Relaxed surfaces of NbMo6S8 (P1)

Miller indices refer to the conventional cell with roughly a = 6.5 Å, b = 6.5 Å, c = 6.4 Å, alpha = 90.0°, beta = 93.2°, gamma = 95.9°. A slab's termination, or an adsorbate's site, needn't be the most stable one. Unless it was free, the lattice is the bulk crystal's, which may come from another functional.

A (100) slab (12 Mo, 2 Nb and 16 S atoms), relaxed in RPBE with the first 20 atoms held:
30
Lattice="6.4954 0 0 -0.0634 6.7116 0 0 0 26.3102" pbc="T T F"
S 0.988 2.313 6.11
S 0.097 5.654 6.659
Mo 2.165 4.44 6.858
S 4.185 3.071 7.074
Nb 5.751 1.099 7.406
S 3.342 6.471 7.686
Mo 6.45 3.628 8.05
Mo 2.199 2.127 8.295
Mo 1.14 5.912 8.947
Mo 3.43 4.412 9.167
S 0.184 1.455 9.603
S 5.735 4.921 10.038
S 3.37 2.355 10.436
Mo 1.257 3.575 10.388
S 2.438 5.671 11
S 0.666 2.953 12.81
S 6.265 6.354 13.372
Mo 1.87 5.175 13.458
S 3.871 3.785 13.792
Nb 5.408 1.796 14.089
S 3.104 0.466 14.394
Mo 6.126 4.337 14.728
Mo 1.905 2.833 14.967
Mo 0.863 6.603 15.626
Mo 3.125 5.135 15.851
S 6.38 2.17 16.281
S 5.436 5.629 16.737
Mo 0.972 4.305 16.999
S 3.045 3.073 17.134
S 2.1 6.311 17.707

A (100) slab with C added as an adsorbate (1 C, 12 Mo, 2 Nb and 16 S atoms), relaxed in RPBE with the first 20 atoms held:
31
Lattice="6.4954 0 0 -0.0634 6.7116 0 0 0 26.3102" pbc="T T F"
S 2.103 6.314 6.106
S 3.048 3.076 6.678
Mo 0.974 4.308 6.812
S 5.437 5.631 7.074
S 6.382 2.171 7.529
Mo 3.126 5.137 7.962
Mo 0.863 6.605 8.186
Mo 1.905 2.834 8.844
Mo 6.127 4.337 9.083
S 3.098 0.465 9.433
Nb 5.408 1.796 9.721
S 3.871 3.785 10.019
Mo 1.87 5.175 10.353
S 6.265 6.354 10.439
S 0.666 2.953 11
S 2.438 5.671 12.81
S 3.37 2.355 13.374
Mo 1.257 3.575 13.423
S 5.735 4.921 13.772
S 0.184 1.455 14.208
Mo 3.421 4.418 14.656
Mo 1.129 5.955 14.81
Mo 2.203 2.157 15.523
Mo 6.439 3.669 15.762
S 3.374 6.515 16.092
Nb 6.021 0.882 16.592
S 4.187 3.094 16.73
C 0.087 5.535 16.676
Mo 2.118 4.538 16.943
S 1.041 2.485 17.727
S 0.464 6.128 18.323

A (100) slab with C added as an adsorbate (1 C, 12 Mo, 2 Nb and 16 S atoms), relaxed in RPBE with the first 20 atoms held:
31
Lattice="6.4954 0 0 -0.0634 6.7116 0 0 0 26.3102" pbc="T T F"
S 2.103 6.314 6.106
S 3.048 3.076 6.678
Mo 0.974 4.308 6.812
S 5.437 5.631 7.074
S 6.382 2.171 7.529
Mo 3.126 5.137 7.962
Mo 0.863 6.605 8.186
Mo 1.905 2.834 8.844
Mo 6.127 4.337 9.083
S 3.098 0.465 9.433
Nb 5.408 1.796 9.721
S 3.871 3.785 10.019
Mo 1.87 5.175 10.353
S 6.265 6.354 10.439
S 0.666 2.953 11
S 2.438 5.671 12.81
S 3.37 2.355 13.374
Mo 1.257 3.575 13.423
S 5.735 4.921 13.772
S 0.184 1.455 14.208
Mo 3.418 4.417 14.64
Mo 1.136 5.896 14.853
Mo 2.257 2.099 15.618
Mo -0.027 3.596 15.733
S 3.286 6.461 16.138
Nb 5.671 1.008 16.328
S 4.25 3.151 16.639
Mo 2.217 4.46 16.99
S 0.091 5.591 17.139
C 0.568 2.027 17.269
S 1.905 2.332 18.25

A (100) slab with O added as an adsorbate (12 Mo, 2 Nb, 1 O and 16 S atoms), relaxed in RPBE with the first 20 atoms held:
31
Lattice="6.4954 0 0 -0.0634 6.7116 0 0 0 26.3102" pbc="T T F"
S 2.103 6.314 6.106
S 3.048 3.076 6.678
Mo 0.974 4.308 6.812
S 5.437 5.631 7.074
S 6.382 2.171 7.529
Mo 3.126 5.137 7.962
Mo 0.863 6.605 8.186
Mo 1.905 2.834 8.844
Mo 6.127 4.337 9.083
S 3.098 0.465 9.433
Nb 5.408 1.796 9.721
S 3.871 3.785 10.019
Mo 1.87 5.175 10.353
S 6.265 6.354 10.439
S 0.666 2.953 11
S 2.438 5.671 12.81
S 3.37 2.355 13.374
Mo 1.257 3.575 13.423
S 5.735 4.921 13.772
S 0.184 1.455 14.208
Mo 3.436 4.419 14.633
Mo 1.108 5.858 14.873
Mo 2.239 2.144 15.492
Mo 6.438 3.543 15.711
S 3.266 6.439 16.111
S 4.12 3.209 16.74
Mo 2.069 4.446 16.958
S -0.037 5.642 17.057
Nb 5.206 1.079 17.316
S 0.981 2.249 17.61
O 4.701 1.036 18.941

A (100) slab (12 Mo, 2 Nb and 16 S atoms), relaxed in RPBE with the first 20 atoms held:
30
Lattice="6.4954 0 0 -0.0634 6.7116 0 0 0 26.3102" pbc="T T F"
S 2.103 6.314 6.106
S 3.048 3.076 6.678
Mo 0.974 4.308 6.812
S 5.437 5.631 7.074
S 6.382 2.171 7.529
Mo 3.126 5.137 7.962
Mo 0.863 6.605 8.186
Mo 1.905 2.834 8.844
Mo 6.127 4.337 9.083
S 3.098 0.465 9.433
Nb 5.408 1.796 9.721
S 3.871 3.785 10.019
Mo 1.87 5.175 10.353
S 6.265 6.354 10.439
S 0.666 2.953 11
S 2.438 5.671 12.81
S 3.37 2.355 13.374
Mo 1.257 3.575 13.423
S 5.735 4.921 13.772
S 0.184 1.455 14.208
Mo 3.43 4.414 14.64
Mo 1.141 5.914 14.862
Mo 2.2 2.126 15.514
Mo 6.452 3.63 15.761
S 3.345 6.471 16.121
Nb 5.756 1.103 16.407
S 4.187 3.071 16.735
Mo 2.167 4.442 16.95
S 0.1 5.657 17.154
S 0.993 2.317 17.7
